Relaxed structures: Zn5STe4

In Zn5STe4, every Zn atom was replaced by Be, Mg, Cd or Hg. Each began in the structure of Zn5STe4, and the atoms and the lattice relaxed within its symmetry.

Zn5STe4 (Imm2), relaxed in PBEsol (VASP):
{"group": "Imm2", "cell": {"a": 4.197, "b": 21.009, "c": 5.897}, "sites": [["S", "2b", 0, 0.5, 0.2912], ["Te", "4d", 0, 0.0953, 0.2877], ["Te", "4d", 0, 0.3049, 0.2901], ["Zn", "2a", 0, 0, 0.9982], ["Zn", "4d", 0, 0.2008, 0.0506], ["Zn", "4d", 0, 0.4113, 0.0517]]}

Be5STe4 (Imm2), relaxed in PBEsol (VASP):
{"group": "Imm2", "cell": {"a": 3.869, "b": 19.354, "c": 5.436}, "sites": [["Be", "2a", 0, 0, 0.0065], ["Be", "4d", 0, 0.2001, 0.9502], ["Be", "4d", 0, 0.4125, 0.9446], ["S", "2b", 0, 0.5, 0.7126], ["Te", "4d", 0, 0.0949, 0.7115], ["Te", "4d", 0, 0.3046, 0.7092]]}

Mg5STe4 (Imm2), relaxed in PBEsol (VASP):
{"group": "Imm2", "cell": {"a": 4.436, "b": 22.346, "c": 6.224}, "sites": [["Mg", "2a", 0, 0, 0.9912], ["Mg", "4d", 0, 0.2002, 0.054], ["Mg", "4d", 0, 0.412, 0.0534], ["S", "2b", 0, 0.5, 0.2927], ["Te", "4d", 0, 0.094, 0.2867], ["Te", "4d", 0, 0.3055, 0.2889]]}

Cd5STe4 (Imm2), relaxed in PBEsol (VASP):
{"group": "Imm2", "cell": {"a": 4.498, "b": 22.538, "c": 6.331}, "sites": [["Cd", "2a", 0, 0, 0.9994], ["Cd", "4d", 0, 0.2009, 0.0519], ["Cd", "4d", 0, 0.4102, 0.0496], ["S", "2b", 0, 0.5, 0.2926], ["Te", "4d", 0, 0.0953, 0.2869], ["Te", "4d", 0, 0.3048, 0.2905]]}
